Relaxed point defects in ZnGa2AlLi3S7 (P1)

Each is one defect in a periodic cell, named by the atoms that it adds and removes. Nearby atoms may have rearranged, and its site needn't be the most stable one. Unless it was free, the lattice is the bulk crystal's, which may come from another functional.

P in place of one S atom (Al4Ga8Li12PS27Zn4, charge -1), loosely relaxed in r2SCAN+rVV10:
56
Lattice="7.6832 -6.4855 -0.0036 0.0078 7.7892 -6.374 3.3183 11.7094 6.4042" pbc="T T T"
Zn 0.06 7.836 -6.301
Ga 4.543 2.948 -5.519
P 1.152 9.164 -4.708
Al 1.048 4.724 -4.574
Al 7.64 4.705 -4.589
S 5.497 4.272 -3.948
Li 5.509 -0.127 -3.667
Li 4.37 6.357 -3.662
S 2.113 5.89 -2.988
S 8.695 5.963 -3.013
Ga 1.063 7.936 -2.732
Ga 2.153 1.405 -2.618
Ga 7.633 7.916 -2.628
S 6.65 1.106 -2.015
S 5.526 7.612 -1.996
Li 6.644 -3.361 -1.797
Li 5.547 3.151 -1.827
Li 4.411 9.669 -1.803
S 3.302 2.694 -1.16
S 2.169 9.184 -1.122
S 8.748 9.229 -1.128
Li 3.244 -1.661 -0.857
Li 2.18 4.793 -0.876
Li 8.778 4.827 -0.906
Li 7.647 11.343 -0.881
S 7.663 -2.012 -0.149
S 6.585 4.476 -0.149
S 5.464 10.957 -0.118
S 4.361 17.431 -0.125
Zn 6.587 0.001 -0.027
Zn 5.496 6.492 0.007
Zn 4.424 13.005 0.045
S 8.814 12.677 0.649
S 4.433 -0.31 0.661
S 3.327 6.162 0.692
S 9.91 6.194 0.658
Ga 3.333 1.624 0.89
Ga 2.341 8.14 0.862
Ga 8.937 8.172 0.875
S 7.758 1.41 1.697
S 6.661 7.901 1.699
S 5.58 14.384 1.708
Al 6.539 3.444 1.794
Al 5.445 9.941 1.833
S 4.458 2.943 2.427
S 3.346 9.421 2.464
S 9.933 9.45 2.465
Li 3.306 5.012 2.743
Li 9.919 5.049 2.716
S 7.635 4.648 3.361
S 6.539 11.131 3.392
Ga 6.562 6.613 3.759
S 4.456 6.284 4.38
S 3.362 12.764 4.365
Li 3.333 8.332 4.599
S 7.668 7.926 5.244

P in place of one S atom (Al4Ga8Li12PS27Zn4, charge +1), loosely relaxed in r2SCAN+rVV10:
56
Lattice="7.6832 -6.4855 -0.0036 0.0078 7.7892 -6.374 3.3183 11.7094 6.4042" pbc="T T T"
Ga 4.525 2.964 -5.485
S 1.181 9.19 -4.688
Al 7.595 4.723 -4.602
S 5.502 4.288 -3.916
Li 4.362 6.398 -3.772
S 2.127 5.935 -3.029
S 8.466 6.004 -2.946
Ga 7.59 8.103 -2.815
Ga 1.04 7.892 -2.682
S 5.295 8.409 -2.662
Ga 2.172 1.405 -2.597
S 6.62 1.119 -2.06
Li 6.63 -3.354 -1.825
Li 5.514 3.157 -1.81
Li 4.207 10.037 -1.361
S 8.712 9.218 -1.191
S 3.294 2.697 -1.096
S 2.108 9.19 -1.123
Li 2.194 4.792 -0.933
Li 7.791 11.389 -0.872
Li 8.682 4.842 -0.849
S 7.704 -2.051 -0.17
Zn 6.561 -0.075 -0.121
S 6.483 4.48 -0.072
S 4.311 17.435 -0.129
Zn 0.006 0.018 0.011
S 5.642 11.09 -0.012
Zn 4.475 13.066 0.081
S 4.389 -0.476 0.481
S 9.955 6.174 0.61
S 3.276 6.089 0.74
Zn 5.472 6.324 0.656
S 8.85 12.721 0.722
Ga 3.509 1.525 0.833
Ga 2.41 8.144 0.848
Ga 8.972 8.143 0.805
S 7.866 1.41 1.53
S 6.711 7.918 1.748
Al 6.694 3.38 1.84
S 5.588 14.419 1.751
Al 4.34 16.435 1.824
Al 5.498 9.983 1.868
S 3.39 9.432 2.423
S 9.913 9.421 2.427
P 4.693 2.435 2.646
Li 9.998 5.087 2.695
Li 8.814 11.536 2.73
Li 3.136 4.981 2.918
S 7.746 4.654 3.363
S 6.561 11.146 3.439
Ga 6.626 6.571 3.835
S 4.494 6.257 4.364
S 3.379 12.799 4.384
Li 3.332 8.315 4.559
S 7.692 7.923 5.275
Li 6.455 9.933 5.45

P in place of one S atom (Al4Ga8Li12PS27Zn4, charge +3), loosely relaxed in r2SCAN+rVV10:
56
Lattice="7.6832 -6.4855 -0.0036 0.0078 7.7892 -6.374 3.3183 11.7094 6.4042" pbc="T T T"
Ga 4.575 3.008 -5.558
S 1.164 9.11 -4.726
Al 7.708 4.675 -4.604
S 5.59 4.229 -3.971
Li 4.363 6.251 -3.664
S 8.845 5.773 -2.982
S 2.084 5.893 -3.04
Ga 1.025 7.85 -2.668
Ga 2.146 1.485 -2.602
Ga 7.737 7.683 -2.588
S 6.604 1.102 -2.008
S 5.637 7.356 -1.986
Li 4.439 9.353 -1.953
Li 5.481 3.098 -1.937
S 4.281 14.11 -1.918
Li 6.608 -3.301 -1.833
S 2.14 9.142 -1.156
Li 2.614 11.463 -1.227
S 3.288 2.743 -1.113
S 8.659 9.173 -1.133
Li 2.193 4.845 -0.909
Li 7.454 11.166 -0.707
S 7.724 -2.086 -0.167
S 5.126 10.975 -0.195
S 4.36 17.484 -0.199
Zn 6.548 -0.154 -0.096
Zn 4.941 13.186 0.021
Zn 5.585 6.655 0.16
S 8.736 12.702 0.494
S 3.436 6.14 0.636
S 4.415 -0.397 0.669
S 9.208 5.98 0.681
Ga 3.399 1.544 0.8
Ga 2.414 8.093 0.82
P 7.296 5.098 0.921
Ga 8.704 8.263 0.921
S 7.864 1.141 1.703
S 5.616 14.489 1.741
S 6.49 8.161 1.794
Al 4.321 16.494 1.75
Al 6.652 2.989 1.853
Al 5.228 10.131 1.88
S 4.507 2.884 2.326
S 9.915 9.408 2.4
S 3.184 9.443 2.485
Li 3.384 5.018 2.627
Li 8.828 11.608 2.631
Li 9.815 5.045 2.888
S 7.315 4.907 3.084
S 6.512 11.264 3.295
Ga 6.315 6.961 3.829
S 3.347 12.858 4.335
Li 3.194 8.412 4.639
S 7.638 8.044 5.247
Li 6.525 10.153 5.446
Zn 10.969 5.228 6.328

P in place of one S atom (Al4Ga8Li12PS27Zn4, atomic moments summing to 0.6 μB), loosely relaxed in r2SCAN+rVV10:
56
Lattice="7.6832 -6.4855 -0.0036 0.0078 7.7892 -6.374 3.3183 11.7094 6.4042" pbc="T T T"
Ga 4.518 2.979 -5.517
P 1.166 9.174 -4.693
Al 1.043 4.699 -4.552
Al 7.596 4.744 -4.603
S 5.48 4.283 -3.945
Li 5.486 -0.16 -3.636
Li 4.365 6.375 -3.647
S 2.113 5.871 -2.978
S 8.702 5.926 -3.008
Ga 1.029 7.867 -2.701
Ga 2.196 1.413 -2.629
Ga 7.643 7.9 -2.637
S 6.616 1.1 -2.013
S 5.538 7.609 -1.999
Li 6.617 -3.31 -1.808
Li 5.566 3.173 -1.822
Li 4.424 9.664 -1.803
S 3.32 2.71 -1.171
S 2.158 9.178 -1.168
S 8.77 9.212 -1.14
Li 3.285 -1.666 -0.882
Li 2.19 4.792 -0.851
Li 8.778 4.819 -0.88
Li 7.682 11.328 -0.871
S 7.664 -1.998 -0.162
S 6.585 4.477 -0.136
S 5.489 10.966 -0.133
S 4.41 17.461 -0.095
Zn 6.594 0.015 -0.008
Zn 5.506 6.496 0.007
Zn 4.416 12.992 0.023
Zn 3.324 19.476 0.036
S 4.438 -0.327 0.656
S 3.335 6.176 0.69
S 9.924 6.183 0.696
S 8.831 12.705 0.707
Ga 3.378 1.617 0.845
Ga 2.329 8.14 0.841
Ga 8.927 8.156 0.865
S 7.757 1.405 1.695
S 6.663 7.896 1.701
S 5.573 14.373 1.7
Al 6.526 3.435 1.798
Al 5.443 9.934 1.808
S 4.429 2.931 2.422
S 3.333 9.449 2.431
S 9.924 9.45 2.445
Li 3.302 5.02 2.743
Li 9.9 5.054 2.766
S 7.618 4.638 3.372
S 6.522 11.123 3.384
Ga 6.552 6.607 3.753
S 4.443 6.31 4.383
S 3.393 12.829 4.417
Li 3.338 8.363 4.572
S 7.672 7.918 5.238

P in place of one S atom (Al4Ga8Li12PS27Zn4, charge +2, atomic moments summing to 0.5 μB), loosely relaxed in r2SCAN+rVV10:
56
Lattice="7.6832 -6.4855 -0.0036 0.0078 7.7892 -6.374 3.3183 11.7094 6.4042" pbc="T T T"
Ga 4.611 2.994 -5.53
S 1.192 9.18 -4.734
Al 7.696 4.733 -4.597
S 5.575 4.296 -3.958
Li 5.529 -0.192 -3.652
Li 4.338 6.325 -3.72
S 2.059 5.918 -3.065
S 8.791 5.895 -2.997
Ga 7.692 7.846 -2.679
Ga 1.041 7.91 -2.691
Ga 2.142 1.434 -2.618
S 5.564 7.589 -2.141
S 6.631 1.139 -2.005
Li 4.449 9.588 -2.01
Li 5.476 3.117 -1.946
S 4.339 14.069 -1.938
Li 6.595 -3.322 -1.793
S 3.266 2.761 -1.166
S 2.171 9.207 -1.195
Li 2.543 11.579 -1.197
S 8.679 9.17 -1.106
Li 2.153 4.859 -0.94
Li 7.507 11.229 -0.681
S 7.686 -2.021 -0.158
S 4.358 17.475 -0.18
Zn 5.548 6.671 -0.077
S 5.161 10.933 -0.115
Zn 6.585 -0.025 -0.025
Zn 4.973 13.143 0.008
P 7.216 4.987 0.234
S 4.408 -0.324 0.616
S 3.411 6.189 0.551
S 9.055 5.884 0.745
S 8.806 12.686 0.685
Ga 3.453 1.647 0.797
Ga 2.392 8.144 0.795
Ga 8.65 8.183 0.902
S 7.829 1.336 1.659
S 5.624 14.464 1.738
S 6.476 7.998 1.781
Al 4.299 16.459 1.756
Al 6.729 3.351 1.938
Al 5.265 10.016 1.919
S 4.531 3.03 2.273
S 9.904 9.312 2.393
S 3.199 9.413 2.505
Li 3.342 5.096 2.581
Li 9.763 4.976 2.934
S 6.515 11.195 3.336
S 7.508 4.614 3.622
Ga 6.47 6.642 3.806
S 3.344 12.831 4.346
Li 3.238 8.357 4.647
S 7.627 7.951 5.246
Li 6.542 10.077 5.475
Zn 10.976 5.228 6.358
